Relaxed crystal structures

Ni2In2Ga (P-3m1), relaxed in r2SCAN:
{"group": "P-3m1", "cell": {"a": 4.17, "c": 5.368}, "sites": [["Ni", "2d", "1/3", "2/3", 0.1299], ["Ga", "1a", 0, 0, 0], ["In", "2d", "1/3", "2/3", 0.6492]]}

Ni2In2Bi (P-3m1), relaxed in r2SCAN:
{"group": "P-3m1", "cell": {"a": 4.309, "c": 12.811}, "sites": [["In", "2d", "1/3", "2/3", 0.0607], ["Ni", "2d", "1/3", "2/3", 0.8484], ["In", "2c", 0, 0, 0.2114], ["Ni", "2d", "1/3", "2/3", 0.2658], ["Bi", "2d", "1/3", "2/3", 0.6303]]}

NiInSn (R-3m), relaxed in r2SCAN:
{"group": "R-3m", "cell": {"a": 4.357, "c": 21.426}, "sites": [["Ni", "6c", 0, 0, 0.2536], ["In", "6c", 0, 0, 0.1272], ["Sn", "6c", 0, 0, 0.3769]]}

NiInSb (R-3m), relaxed in r2SCAN:
{"group": "R-3m", "cell": {"a": 4.413, "c": 21.498}, "sites": [["Ni", "6c", 0, 0, 0.2552], ["In", "6c", 0, 0, 0.1286], ["Sb", "6c", 0, 0, 0.3797]]}

NiInGe (R-3m), relaxed in r2SCAN:
{"group": "R-3m", "cell": {"a": 4.157, "c": 20.743}, "sites": [["Ni", "6c", 0, 0, 0.2607], ["In", "6c", 0, 0, 0.124], ["Ge", "6c", 0, 0, 0.3753]]}
